Relaxed structures from a DFT study of an adlayer of atomic P on Ni/Si-terminated NiSi(111)

They can include metastable forms and reference structures, such as a clean host or a free molecule. Learned potentials proposed many of the starting structures, and made any amorphous part.

A slab (Ni42P6Si48), relaxed in rev-vdW-DF2 with the first 51 atoms held:
96
Lattice="12.2077 0 0 -3.6401 9.4845 0 0 0 25" pbc="T T F"
Si 10.925 0.632 6
Si 5.643 3.794 6
Si 0.36 6.955 6
Ni 10.224 2.833 6.214
Ni 4.942 5.995 6.214
Ni -0.341 9.156 6.214
Si 5.426 0.475 6.349
Si 0.144 3.637 6.349
Si 7.069 6.798 6.349
Si 1.746 1.488 6.425
Si 8.671 4.65 6.425
Si 3.389 7.811 6.425
Ni 3.874 2.291 6.56
Ni -1.409 5.453 6.56
Ni 5.516 8.614 6.56
Si 8.455 1.331 6.774
Si 3.172 4.492 6.774
Si -2.11 7.654 6.774
Ni 6.365 2.25 7.511
Ni 1.083 5.412 7.511
Ni 8.008 8.573 7.511
Ni -0.119 1.743 7.78
Ni 6.806 4.905 7.78
Ni 1.523 8.066 7.78
Si 9.998 2.662 8.517
Si 4.716 5.824 8.517
Si -0.567 8.985 8.517
Ni 2.372 1.702 8.731
Ni 9.297 4.863 8.731
Ni 4.015 8.025 8.731
Si 6.102 0.357 8.942
Si 4.499 2.505 8.866
Si 0.82 3.518 8.942
Si -0.783 5.667 8.866
Si 7.745 6.68 8.942
Si 6.142 8.828 8.866
Ni 8.229 1.16 9.077
Ni 2.947 4.321 9.077
Ni -2.336 7.483 9.077
Si 0.603 0.2 9.291
Si 7.528 3.361 9.291
Si 2.246 6.522 9.291
Ni 10.721 1.119 10.028
Ni 5.438 4.28 10.028
Ni 0.156 7.441 10.028
Ni 4.236 0.612 10.296
Ni -1.046 3.773 10.296
Ni 5.879 6.934 10.296
Si 2.147 1.531 11.033
Si 9.072 4.692 11.033
Si 3.789 7.854 11.033
Ni 6.709 0.568 11.277
Ni 1.426 3.73 11.277
Ni 8.351 6.891 11.277
Si 8.839 1.332 11.405
Si 3.556 4.493 11.405
Si -1.726 7.655 11.405
Si 5.163 2.377 11.505
Si -0.119 5.538 11.505
Si 6.806 8.7 11.505
Ni 0.369 0.034 11.579
Ni 7.294 3.196 11.579
Ni 2.012 6.357 11.579
Si -0.335 2.237 11.807
Si 6.59 5.399 11.807
Si 1.308 8.56 11.807
Ni 9.766 3.097 12.487
Ni 4.484 6.259 12.487
Ni -0.799 9.42 12.487
Ni 3.261 2.582 12.844
Ni -2.022 5.744 12.844
Ni 4.904 8.905 12.844
Si 6.516 0.456 13.617
Si 1.234 3.617 13.617
Si 8.159 6.779 13.617
Si 0.95 0.282 13.814
Ni 5.695 2.61 13.812
Si 7.876 3.444 13.814
Ni 0.412 5.771 13.812
Si 2.593 6.605 13.814
Ni 7.337 8.933 13.812
Si 9.485 1.261 14.035
Si 4.202 4.423 14.035
Si -1.08 7.584 14.035
Ni -0.594 2.091 14.053
Ni 6.331 5.253 14.053
Ni 1.048 8.414 14.053
Si 4.019 1.045 14.374
Si -1.263 4.207 14.374
Si 5.662 7.368 14.374
P 1.87 1.915 15.014
P 8.795 5.077 15.015
P 3.512 8.238 15.015
P 7.58 1.795 15.302
P 2.297 4.956 15.302
P -2.985 8.118 15.302

A slab (Ni42P6Si48), relaxed in rev-vdW-DF2 with the first 51 atoms held:
96
Lattice="12.2077 0 0 -3.6401 9.4845 0 0 0 25" pbc="T T F"
Si 10.925 0.632 6
Si 5.643 3.794 6
Si 0.36 6.955 6
Ni 10.224 2.833 6.214
Ni 4.942 5.995 6.214
Ni -0.341 9.156 6.214
Si 5.426 0.475 6.349
Si 0.144 3.637 6.349
Si 7.069 6.798 6.349
Si 1.746 1.488 6.425
Si 8.671 4.65 6.425
Si 3.389 7.811 6.425
Ni 3.874 2.291 6.56
Ni -1.409 5.453 6.56
Ni 5.516 8.614 6.56
Si 8.455 1.331 6.774
Si 3.172 4.492 6.774
Si -2.11 7.654 6.774
Ni 6.365 2.25 7.511
Ni 1.083 5.412 7.511
Ni 8.008 8.573 7.511
Ni -0.119 1.743 7.78
Ni 6.806 4.905 7.78
Ni 1.523 8.066 7.78
Si 9.998 2.662 8.517
Si 4.716 5.824 8.517
Si -0.567 8.985 8.517
Ni 2.372 1.702 8.731
Ni 9.297 4.863 8.731
Ni 4.015 8.025 8.731
Si 6.102 0.357 8.942
Si 4.499 2.505 8.866
Si 0.82 3.518 8.942
Si -0.783 5.667 8.866
Si 7.745 6.68 8.942
Si 6.142 8.828 8.866
Ni 8.229 1.16 9.077
Ni 2.947 4.321 9.077
Ni -2.336 7.483 9.077
Si 0.603 0.2 9.291
Si 7.528 3.361 9.291
Si 2.246 6.522 9.291
Ni 10.721 1.119 10.028
Ni 5.438 4.28 10.028
Ni 0.156 7.441 10.028
Ni 4.236 0.612 10.296
Ni -1.046 3.773 10.296
Ni 5.879 6.934 10.296
Si 2.147 1.531 11.033
Si 9.072 4.692 11.033
Si 3.789 7.854 11.033
Ni 8.389 6.875 11.202
Ni 6.713 0.576 11.269
Ni 1.425 3.737 11.308
Si 8.837 1.339 11.397
Si 3.578 4.497 11.417
Si -1.708 7.717 11.395
Si 5.183 2.385 11.483
Si -0.127 5.547 11.47
Si 6.816 8.694 11.453
Ni 0.371 0.012 11.572
Ni 7.309 3.209 11.607
Ni 2.02 6.336 11.618
Si -0.316 2.24 11.829
Si 6.613 5.42 11.804
Si 1.305 8.551 11.819
Ni 9.762 3.1 12.513
Ni 4.528 6.279 12.47
Ni -0.823 9.479 12.551
Ni -2.015 5.835 12.838
Ni 4.917 8.89 12.794
Ni 3.318 2.611 12.865
Si 8.155 6.875 13.499
Si 6.546 0.401 13.604
Si 1.296 3.211 13.684
Ni 0.429 5.631 13.729
Ni 7.33 8.954 13.733
Ni 5.755 2.578 13.796
Si 7.897 3.471 13.871
Si 2.607 6.184 13.937
Si 0.895 0.294 13.97
Si 9.45 1.213 14.03
Ni 6.369 5.207 14.032
Si -0.919 7.548 14.003
Ni -0.643 2.004 14.058
Si 4.232 4.422 14.058
Ni 1.22 8.249 14.082
Si 4.075 1.005 14.272
Si -1.473 4.209 14.309
Si 5.777 7.364 14.339
P 3.566 8.042 14.858
P 8.714 5.281 15.094
P 7.593 1.758 15.322
P 0.389 4.099 15.552
P -1.912 8.589 15.775
P 0.258 9.184 16.067

A slab (Ni42P9Si48), relaxed in rev-vdW-DF2 with the first 51 atoms held:
99
Lattice="12.2077 0 0 -3.6401 9.4845 0 0 0 25" pbc="T T F"
Si 10.925 0.632 6
Si 5.643 3.794 6
Si 0.36 6.955 6
Ni 10.224 2.833 6.214
Ni 4.942 5.995 6.214
Ni -0.341 9.156 6.214
Si 5.426 0.475 6.349
Si 0.144 3.637 6.349
Si 7.069 6.798 6.349
Si 1.746 1.488 6.425
Si 8.671 4.65 6.425
Si 3.389 7.811 6.425
Ni 3.874 2.291 6.56
Ni -1.409 5.453 6.56
Ni 5.516 8.614 6.56
Si 8.455 1.331 6.774
Si 3.172 4.492 6.774
Si -2.11 7.654 6.774
Ni 6.365 2.25 7.511
Ni 1.083 5.412 7.511
Ni 8.008 8.573 7.511
Ni -0.119 1.743 7.78
Ni 6.806 4.905 7.78
Ni 1.523 8.066 7.78
Si 9.998 2.662 8.517
Si 4.716 5.824 8.517
Si -0.567 8.985 8.517
Ni 2.372 1.702 8.731
Ni 9.297 4.863 8.731
Ni 4.015 8.025 8.731
Si 6.102 0.357 8.942
Si 4.499 2.505 8.866
Si 0.82 3.518 8.942
Si -0.783 5.667 8.866
Si 7.745 6.68 8.942
Si 6.142 8.828 8.866
Ni 8.229 1.16 9.077
Ni 2.947 4.321 9.077
Ni -2.336 7.483 9.077
Si 0.603 0.2 9.291
Si 7.528 3.361 9.291
Si 2.246 6.522 9.291
Ni 10.721 1.119 10.028
Ni 5.438 4.28 10.028
Ni 0.156 7.441 10.028
Ni 4.236 0.612 10.296
Ni -1.046 3.773 10.296
Ni 5.879 6.934 10.296
Si 2.147 1.531 11.033
Si 9.072 4.692 11.033
Si 3.789 7.854 11.033
Ni 6.737 0.566 11.262
Ni 1.42 3.725 11.29
Ni 8.357 6.883 11.254
Si 8.858 1.379 11.41
Si 5.206 2.387 11.427
Si 3.562 4.5 11.38
Si -1.709 7.669 11.397
Si -0.109 5.542 11.464
Si 6.796 8.708 11.475
Ni 0.376 0.01 11.582
Ni 7.32 3.193 11.604
Ni 2.024 6.34 11.572
Si -0.367 2.223 11.793
Si 6.618 5.418 11.799
Si 1.31 8.555 11.797
Ni 4.484 6.259 12.514
Ni -0.806 9.442 12.531
Ni 3.31 2.571 12.744
Ni 9.701 3.155 12.662
Ni -1.973 5.812 12.826
Ni 4.904 8.936 12.863
Si 6.49 0.445 13.562
Si 1.262 3.344 13.669
Ni 0.484 5.638 13.728
Si 8.313 6.871 13.678
Ni 7.382 8.952 13.737
Ni 5.703 2.58 13.754
Si 2.591 6.47 13.832
Si 1.002 0.232 13.952
Ni -0.499 1.919 14.026
Si 7.877 3.61 13.977
Si 4.163 4.338 14.009
Ni 6.226 5.184 13.998
Si 9.296 1.301 14.065
Si -0.969 7.501 14.055
Ni 1.14 8.314 14.067
Si 4.021 1.057 14.263
Si -1.242 4.177 14.304
Si 5.795 7.436 14.369
P 3.478 8.217 14.957
P 7.345 1.873 15.319
P 2.253 4.711 15.309
P 7.977 5.494 15.494
P -1.917 8.614 15.828
P 10.627 0.951 15.869
P 0.234 9.251 16.071
P -0.739 2.962 16.154
P 5.93 6.023 16.155

A slab (Ni42P9Si48), relaxed in rev-vdW-DF2 with the first 51 atoms held:
99
Lattice="12.2077 0 0 -3.6401 9.4845 0 0 0 25" pbc="T T F"
Si 10.925 0.632 6
Si 5.643 3.794 6
Si 0.36 6.955 6
Ni 10.224 2.833 6.214
Ni 4.942 5.995 6.214
Ni -0.341 9.156 6.214
Si 5.426 0.475 6.349
Si 0.144 3.637 6.349
Si 7.069 6.798 6.349
Si 1.746 1.488 6.425
Si 8.671 4.65 6.425
Si 3.389 7.811 6.425
Ni 3.874 2.291 6.56
Ni -1.409 5.453 6.56
Ni 5.516 8.614 6.56
Si 8.455 1.331 6.774
Si 3.172 4.492 6.774
Si -2.11 7.654 6.774
Ni 6.365 2.25 7.511
Ni 1.083 5.412 7.511
Ni 8.008 8.573 7.511
Ni -0.119 1.743 7.78
Ni 6.806 4.905 7.78
Ni 1.523 8.066 7.78
Si 9.998 2.662 8.517
Si 4.716 5.824 8.517
Si -0.567 8.985 8.517
Ni 2.372 1.702 8.731
Ni 9.297 4.863 8.731
Ni 4.015 8.025 8.731
Si 6.102 0.357 8.942
Si 4.499 2.505 8.866
Si 0.82 3.518 8.942
Si -0.783 5.667 8.866
Si 7.745 6.68 8.942
Si 6.142 8.828 8.866
Ni 8.229 1.16 9.077
Ni 2.947 4.321 9.077
Ni -2.336 7.483 9.077
Si 0.603 0.2 9.291
Si 7.528 3.361 9.291
Si 2.246 6.522 9.291
Ni 10.721 1.119 10.028
Ni 5.438 4.28 10.028
Ni 0.156 7.441 10.028
Ni 4.236 0.612 10.296
Ni -1.046 3.773 10.296
Ni 5.879 6.934 10.296
Si 2.147 1.531 11.033
Si 9.072 4.692 11.033
Si 3.789 7.854 11.033
Ni 6.731 0.575 11.25
Ni 8.367 6.881 11.205
Ni 1.41 3.731 11.321
Si 8.847 1.364 11.373
Si 5.221 2.391 11.44
Si 3.564 4.489 11.375
Si -1.718 7.68 11.422
Si -0.131 5.549 11.47
Si 6.797 8.705 11.488
Ni 0.373 0.01 11.603
Ni 7.328 3.21 11.618
Ni 2.02 6.343 11.572
Si -0.335 2.215 11.798
Si 6.614 5.415 11.796
Si 1.302 8.569 11.796
Ni 4.477 6.258 12.458
Ni 9.754 3.112 12.582
Ni -0.842 9.453 12.583
Ni 3.357 2.592 12.728
Ni 4.891 8.945 12.84
Ni -1.996 5.772 12.877
Si 8.081 6.788 13.512
Si 6.488 0.512 13.567
Si 1.474 3.485 13.707
Ni 0.547 5.588 13.715
Ni 5.679 2.634 13.838
Si 2.654 6.593 13.811
Ni 7.36 8.913 13.784
Si 7.866 3.614 13.907
Si 9.225 1.302 14.042
Ni -0.693 1.927 14.014
Si 4.15 4.388 14.026
Ni 6.245 5.229 13.992
Si -0.85 7.457 14.021
Ni 1.182 8.375 14.042
Si 0.968 0.043 14.108
Si 3.959 1.065 14.31
Si 5.685 7.365 14.336
Si -1.182 4.189 14.37
P 8.961 5.308 15.032
P 3.56 8.292 14.973
P 7.36 1.937 15.333
P 1.224 2.014 15.39
P 2.338 5.005 15.355
P 10.513 0.592 15.773
P -1.87 8.224 15.869
P 0.214 9.11 16.06
P -0.77 2.655 16.24

A slab (Ni42P9Si48), relaxed in rev-vdW-DF2 with the first 51 atoms held:
99
Lattice="12.2077 0 0 -3.6401 9.4845 0 0 0 25" pbc="T T F"
Si 10.925 0.632 6
Si 5.643 3.794 6
Si 0.36 6.955 6
Ni 10.224 2.833 6.214
Ni 4.942 5.995 6.214
Ni -0.341 9.156 6.214
Si 5.426 0.475 6.349
Si 0.144 3.637 6.349
Si 7.069 6.798 6.349
Si 1.746 1.488 6.425
Si 8.671 4.65 6.425
Si 3.389 7.811 6.425
Ni 3.874 2.291 6.56
Ni -1.409 5.453 6.56
Ni 5.516 8.614 6.56
Si 8.455 1.331 6.774
Si 3.172 4.492 6.774
Si -2.11 7.654 6.774
Ni 6.365 2.25 7.511
Ni 1.083 5.412 7.511
Ni 8.008 8.573 7.511
Ni -0.119 1.743 7.78
Ni 6.806 4.905 7.78
Ni 1.523 8.066 7.78
Si 9.998 2.662 8.517
Si 4.716 5.824 8.517
Si -0.567 8.985 8.517
Ni 2.372 1.702 8.731
Ni 9.297 4.863 8.731
Ni 4.015 8.025 8.731
Si 6.102 0.357 8.942
Si 4.499 2.505 8.866
Si 0.82 3.518 8.942
Si -0.783 5.667 8.866
Si 7.745 6.68 8.942
Si 6.142 8.828 8.866
Ni 8.229 1.16 9.077
Ni 2.947 4.321 9.077
Ni -2.336 7.483 9.077
Si 0.603 0.2 9.291
Si 7.528 3.361 9.291
Si 2.246 6.522 9.291
Ni 10.721 1.119 10.028
Ni 5.438 4.28 10.028
Ni 0.156 7.441 10.028
Ni 4.236 0.612 10.296
Ni -1.046 3.773 10.296
Ni 5.879 6.934 10.296
Si 2.147 1.531 11.033
Si 9.072 4.692 11.033
Si 3.789 7.854 11.033
Ni 6.724 0.569 11.244
Ni 1.424 3.726 11.3
Ni 8.364 6.884 11.252
Si 8.847 1.378 11.418
Si 3.569 4.484 11.385
Si -0.099 5.552 11.448
Si -1.711 7.691 11.415
Si 6.796 8.708 11.437
Si 5.203 2.383 11.458
Ni 0.369 0.026 11.599
Ni 7.315 3.198 11.601
Ni 2.037 6.339 11.571
Si -0.347 2.232 11.785
Si 6.626 5.413 11.79
Si 1.283 8.566 11.809
Ni 4.512 6.248 12.488
Ni 9.73 3.169 12.616
Ni -0.877 9.453 12.612
Ni 3.309 2.585 12.763
Ni -1.965 5.786 12.814
Ni 4.901 8.903 12.815
Si 6.49 0.471 13.542
Si 8.28 6.833 13.65
Ni 0.565 5.605 13.706
Ni 7.316 8.882 13.68
Ni 5.727 2.57 13.799
Si 1.397 3.429 13.765
Si 2.658 6.575 13.806
Si 9.401 1.206 14.032
Ni -0.678 1.862 13.973
Si 7.92 3.597 13.969
Si 4.15 4.336 14.018
Ni 6.236 5.132 13.99
Si -0.927 7.429 14.048
Si 0.882 0.084 14.134
Ni 1.137 8.335 14.065
Si 3.984 1.055 14.299
Si -1.142 4.178 14.252
Si 5.757 7.399 14.361
P 3.495 8.306 14.955
P 7.564 1.838 15.315
P 2.372 4.993 15.354
P 7.991 5.492 15.479
P 0.918 2.137 15.596
P -1.877 8.338 15.881
P 11.082 2.836 16.086
P 5.934 5.987 16.144
P 0.218 9.171 16.082

A slab (Ni42P9Si48), relaxed in rev-vdW-DF2 with the first 51 atoms held:
99
Lattice="12.2077 0 0 -3.6401 9.4845 0 0 0 25" pbc="T T F"
Si 10.925 0.632 6
Si 5.643 3.794 6
Si 0.36 6.955 6
Ni 10.224 2.833 6.214
Ni 4.942 5.995 6.214
Ni -0.341 9.156 6.214
Si 5.426 0.475 6.349
Si 0.144 3.637 6.349
Si 7.069 6.798 6.349
Si 1.746 1.488 6.425
Si 8.671 4.65 6.425
Si 3.389 7.811 6.425
Ni 3.874 2.291 6.56
Ni -1.409 5.453 6.56
Ni 5.516 8.614 6.56
Si 8.455 1.331 6.774
Si 3.172 4.492 6.774
Si -2.11 7.654 6.774
Ni 6.365 2.25 7.511
Ni 1.083 5.412 7.511
Ni 8.008 8.573 7.511
Ni -0.119 1.743 7.78
Ni 6.806 4.905 7.78
Ni 1.523 8.066 7.78
Si 9.998 2.662 8.517
Si 4.716 5.824 8.517
Si -0.567 8.985 8.517
Ni 2.372 1.702 8.731
Ni 9.297 4.863 8.731
Ni 4.015 8.025 8.731
Si 6.102 0.357 8.942
Si 4.499 2.505 8.866
Si 0.82 3.518 8.942
Si -0.783 5.667 8.866
Si 7.745 6.68 8.942
Si 6.142 8.828 8.866
Ni 8.229 1.16 9.077
Ni 2.947 4.321 9.077
Ni -2.336 7.483 9.077
Si 0.603 0.2 9.291
Si 7.528 3.361 9.291
Si 2.246 6.522 9.291
Ni 10.721 1.119 10.028
Ni 5.438 4.28 10.028
Ni 0.156 7.441 10.028
Ni 4.236 0.612 10.296
Ni -1.046 3.773 10.296
Ni 5.879 6.934 10.296
Si 2.147 1.531 11.033
Si 9.072 4.692 11.033
Si 3.789 7.854 11.033
Ni 8.366 6.874 11.203
Ni 6.72 0.581 11.291
Ni 1.409 3.732 11.322
Si 8.856 1.37 11.363
Si 5.213 2.392 11.432
Si 3.556 4.494 11.403
Si -1.72 7.629 11.437
Si -0.155 5.537 11.501
Si 6.825 8.706 11.457
Ni 7.321 3.205 11.61
Ni 2.004 6.35 11.613
Ni -3.24 9.476 11.574
Si 1.34 8.549 11.715
Si -0.344 2.207 11.782
Si 6.603 5.422 11.816
Ni 4.487 6.27 12.538
Ni 9.761 3.108 12.587
Ni -0.798 9.415 12.554
Ni 3.342 2.539 12.752
Ni 4.939 8.975 12.755
Ni -2.039 5.798 13.008
Si 8.083 6.901 13.515
Si 6.605 0.312 13.718
Si 1.307 3.257 13.671
Ni 0.512 5.547 13.698
Ni 5.725 2.514 13.765
Ni 7.33 8.991 13.765
Si 0.969 0.263 13.928
Si 7.865 3.516 13.866
Si 2.673 6.436 13.887
Ni 1.138 8.211 13.901
Si 9.289 1.275 14.046
Ni -0.525 1.925 14.021
Si 4.242 4.314 14.028
Ni 6.32 5.266 14.063
Si -0.965 7.51 14.113
Si 4.043 0.97 14.252
Si 5.641 7.429 14.308
Si -1.225 4.143 14.36
P 8.577 5.315 15.069
P 7.37 1.865 15.342
P 2.247 4.647 15.294
P 2.928 8.126 15.435
P 10.602 0.914 15.868
P -2.044 8.698 15.854
P -0.704 2.887 16.183
P 0.799 7.85 16.153
P 3.448 0.393 16.404

A slab (Ni42P12Si48), relaxed in rev-vdW-DF2 with the first 51 atoms held:
102
Lattice="12.2077 0 0 -3.6401 9.4845 0 0 0 25" pbc="T T F"
Si 10.925 0.632 6
Si 5.643 3.794 6
Si 0.36 6.955 6
Ni 10.224 2.833 6.214
Ni 4.942 5.995 6.214
Ni -0.341 9.156 6.214
Si 5.426 0.475 6.349
Si 0.144 3.637 6.349
Si 7.069 6.798 6.349
Si 1.746 1.488 6.425
Si 8.671 4.65 6.425
Si 3.389 7.811 6.425
Ni 3.874 2.291 6.56
Ni -1.409 5.453 6.56
Ni 5.516 8.614 6.56
Si 8.455 1.331 6.774
Si 3.172 4.492 6.774
Si -2.11 7.654 6.774
Ni 6.365 2.25 7.511
Ni 1.083 5.412 7.511
Ni 8.008 8.573 7.511
Ni -0.119 1.743 7.78
Ni 6.806 4.905 7.78
Ni 1.523 8.066 7.78
Si 9.998 2.662 8.517
Si 4.716 5.824 8.517
Si -0.567 8.985 8.517
Ni 2.372 1.702 8.731
Ni 9.297 4.863 8.731
Ni 4.015 8.025 8.731
Si 6.102 0.357 8.942
Si 4.499 2.505 8.866
Si 0.82 3.518 8.942
Si -0.783 5.667 8.866
Si 7.745 6.68 8.942
Si 6.142 8.828 8.866
Ni 8.229 1.16 9.077
Ni 2.947 4.321 9.077
Ni -2.336 7.483 9.077
Si 0.603 0.2 9.291
Si 7.528 3.361 9.291
Si 2.246 6.522 9.291
Ni 10.721 1.119 10.028
Ni 5.438 4.28 10.028
Ni 0.156 7.441 10.028
Ni 4.236 0.612 10.296
Ni -1.046 3.773 10.296
Ni 5.879 6.934 10.296
Si 2.147 1.531 11.033
Si 9.072 4.692 11.033
Si 3.789 7.854 11.033
Ni 8.358 6.868 11.213
Ni 6.71 0.581 11.284
Ni 1.415 3.73 11.315
Si 8.853 1.357 11.354
Si 5.213 2.397 11.449
Si 3.562 4.514 11.361
Si -1.725 7.673 11.421
Si 6.821 8.716 11.442
Si -0.13 5.55 11.461
Ni 0.386 0.008 11.606
Ni 7.328 3.196 11.612
Ni 2.018 6.366 11.628
Si 1.314 8.566 11.73
Si -0.344 2.215 11.796
Si 6.593 5.403 11.818
Ni 9.75 3.106 12.571
Ni 4.455 6.269 12.556
Ni -0.84 9.444 12.602
Ni 3.353 2.591 12.746
Ni 4.923 8.976 12.745
Ni -1.997 5.792 12.879
Si 8.065 6.778 13.53
Si 6.577 0.397 13.701
Si 1.426 3.464 13.656
Ni 0.511 5.577 13.699
Ni 5.703 2.552 13.821
Ni 7.328 8.905 13.756
Si 7.905 3.569 13.902
Si 2.714 6.615 13.919
Ni 1.137 8.29 13.922
Si 9.208 1.242 14.045
Ni -0.73 1.909 14.006
Si 4.034 4.372 14.023
Ni 6.277 5.161 14.048
Si -0.92 7.467 14.039
Si 0.915 0.096 14.069
Si 3.961 1.012 14.291
Si 5.615 7.405 14.269
Si -1.186 4.186 14.371
P 8.993 5.255 15.019
P 2.134 4.985 15.331
P 7.375 1.939 15.368
P 1.177 2.05 15.378
P 2.929 8.304 15.454
P 10.505 0.566 15.769
P -2.013 8.343 15.879
P 5.264 4.286 15.976
P -0.808 2.668 16.231
P 6.058 6.279 16.187
P 0.856 7.823 16.163
P 3.343 0.26 16.426

A slab (Ni42P12Si48), relaxed in rev-vdW-DF2 with the first 51 atoms held:
102
Lattice="12.2077 0 0 -3.6401 9.4845 0 0 0 25" pbc="T T F"
Si 10.925 0.632 6
Si 5.643 3.794 6
Si 0.36 6.955 6
Ni 10.224 2.833 6.214
Ni 4.942 5.995 6.214
Ni -0.341 9.156 6.214
Si 5.426 0.475 6.349
Si 0.144 3.637 6.349
Si 7.069 6.798 6.349
Si 1.746 1.488 6.425
Si 8.671 4.65 6.425
Si 3.389 7.811 6.425
Ni 3.874 2.291 6.56
Ni -1.409 5.453 6.56
Ni 5.516 8.614 6.56
Si 8.455 1.331 6.774
Si 3.172 4.492 6.774
Si -2.11 7.654 6.774
Ni 6.365 2.25 7.511
Ni 1.083 5.412 7.511
Ni 8.008 8.573 7.511
Ni -0.119 1.743 7.78
Ni 6.806 4.905 7.78
Ni 1.523 8.066 7.78
Si 9.998 2.662 8.517
Si 4.716 5.824 8.517
Si -0.567 8.985 8.517
Ni 2.372 1.702 8.731
Ni 9.297 4.863 8.731
Ni 4.015 8.025 8.731
Si 6.102 0.357 8.942
Si 4.499 2.505 8.866
Si 0.82 3.518 8.942
Si -0.783 5.667 8.866
Si 7.745 6.68 8.942
Si 6.142 8.828 8.866
Ni 8.229 1.16 9.077
Ni 2.947 4.321 9.077
Ni -2.336 7.483 9.077
Si 0.603 0.2 9.291
Si 7.528 3.361 9.291
Si 2.246 6.522 9.291
Ni 10.721 1.119 10.028
Ni 5.438 4.28 10.028
Ni 0.156 7.441 10.028
Ni 4.236 0.612 10.296
Ni -1.046 3.773 10.296
Ni 5.879 6.934 10.296
Si 2.147 1.531 11.033
Si 9.072 4.692 11.033
Si 3.789 7.854 11.033
Ni 8.371 6.88 11.227
Ni 6.713 0.569 11.263
Ni 1.417 3.736 11.299
Si 3.564 4.532 11.337
Si 8.845 1.34 11.375
Si 5.219 2.399 11.407
Si -0.115 5.549 11.427
Si -1.71 7.699 11.421
Si 6.808 8.714 11.477
Ni 0.383 0.026 11.638
Ni 7.332 3.197 11.591
Ni 2.025 6.346 11.577
Si -0.339 2.221 11.804
Si 6.595 5.4 11.794
Si 1.291 8.569 11.843
Ni 9.738 3.108 12.546
Ni 4.444 6.273 12.544
Ni -0.824 9.463 12.626
Ni 3.361 2.655 12.681
Ni -1.964 5.748 12.83
Ni 4.895 8.939 12.855
Si 8.089 6.706 13.536
Si 6.502 0.534 13.582
Ni 5.758 2.678 13.731
Si 1.44 3.365 13.693
Ni 0.514 5.521 13.661
Si 2.537 6.623 13.819
Ni 7.379 8.872 13.776
Si 7.928 3.63 13.9
Si 9.24 1.301 14.028
Ni 11.466 1.93 14.006
Si 4.021 4.428 14.021
Ni 6.255 5.191 13.997
Si -0.836 7.427 13.977
Si -2.648 9.416 14.13
Ni 1.116 8.539 14.177
Si 4.016 1.224 14.281
Si 5.667 7.386 14.335
Si -1.14 4.13 14.358
P 9.116 5.211 15.04
P 3.386 8.324 15.029
P 7.393 1.943 15.324
P 2.106 4.985 15.326
P 1.342 1.821 15.399
P 10.562 0.541 15.755
P 5.323 4.259 15.944
P -1.975 7.965 15.866
P 6.197 6.201 16.201
P -0.593 2.475 16.303
P 0.055 8.777 16.253
P 3.339 1.535 16.438

A slab (Ni42P12Si48), relaxed in rev-vdW-DF2 with the first 51 atoms held:
102
Lattice="12.2077 0 0 -3.6401 9.4845 0 0 0 25" pbc="T T F"
Si 10.925 0.632 6
Si 5.643 3.794 6
Si 0.36 6.955 6
Ni 10.224 2.833 6.214
Ni 4.942 5.995 6.214
Ni -0.341 9.156 6.214
Si 5.426 0.475 6.349
Si 0.144 3.637 6.349
Si 7.069 6.798 6.349
Si 1.746 1.488 6.425
Si 8.671 4.65 6.425
Si 3.389 7.811 6.425
Ni 3.874 2.291 6.56
Ni -1.409 5.453 6.56
Ni 5.516 8.614 6.56
Si 8.455 1.331 6.774
Si 3.172 4.492 6.774
Si -2.11 7.654 6.774
Ni 6.365 2.25 7.511
Ni 1.083 5.412 7.511
Ni 8.008 8.573 7.511
Ni -0.119 1.743 7.78
Ni 6.806 4.905 7.78
Ni 1.523 8.066 7.78
Si 9.998 2.662 8.517
Si 4.716 5.824 8.517
Si -0.567 8.985 8.517
Ni 2.372 1.702 8.731
Ni 9.297 4.863 8.731
Ni 4.015 8.025 8.731
Si 6.102 0.357 8.942
Si 4.499 2.505 8.866
Si 0.82 3.518 8.942
Si -0.783 5.667 8.866
Si 7.745 6.68 8.942
Si 6.142 8.828 8.866
Ni 8.229 1.16 9.077
Ni 2.947 4.321 9.077
Ni -2.336 7.483 9.077
Si 0.603 0.2 9.291
Si 7.528 3.361 9.291
Si 2.246 6.522 9.291
Ni 10.721 1.119 10.028
Ni 5.438 4.28 10.028
Ni 0.156 7.441 10.028
Ni 4.236 0.612 10.296
Ni -1.046 3.773 10.296
Ni 5.879 6.934 10.296
Si 2.147 1.531 11.033
Si 9.072 4.692 11.033
Si 3.789 7.854 11.033
Ni 6.702 0.553 11.319
Si 8.838 1.375 11.333
Ni 1.418 3.715 11.284
Ni 8.359 6.888 11.283
Si -1.703 7.683 11.341
Si 3.561 4.494 11.386
Si -0.09 5.556 11.441
Si 6.846 8.715 11.418
Si 5.175 2.385 11.47
Ni 0.398 0.026 11.593
Ni 7.309 3.187 11.628
Ni 2.035 6.322 11.574
Si 6.588 5.394 11.786
Si 1.316 8.546 11.82
Si -0.357 2.239 11.855
Ni -0.809 9.412 12.547
Ni 9.717 3.141 12.588
Ni 4.466 6.284 12.592
Ni -1.96 5.825 12.738
Ni 4.981 8.918 12.742
Ni 3.275 2.573 12.812
Si 1.211 3.576 13.641
Ni 5.782 2.551 13.749
Si 8.32 6.726 13.673
Ni 7.374 8.836 13.743
Si 0.935 0.387 13.839
Si 9.509 1.179 13.84
Ni 0.424 5.749 13.786
Si 2.609 6.704 13.836
Si 6.921 0.576 13.883
Si 7.952 3.429 14.031
Si 4.015 4.396 13.976
Ni 6.278 5.072 14.006
Si -1.355 7.6 14.042
Ni 0.886 8.261 14.044
Ni -0.661 2.072 14.166
Si 4.23 1.018 14.332
Si -1.363 4.298 14.268
Si 5.696 7.343 14.282
P 2.142 1.911 14.944
P 2.151 5.04 15.294
P 9.01 8.286 15.342
P 8.14 5.319 15.428
P 2.943 8.4 15.368
P 8.102 1.835 15.643
P 5.271 3.777 15.754
P -0.073 6.991 15.818
P 10.348 1.432 16.154
P -0.828 3.337 16.214
P 6.067 5.941 16.19
P 0.954 9.023 16.24
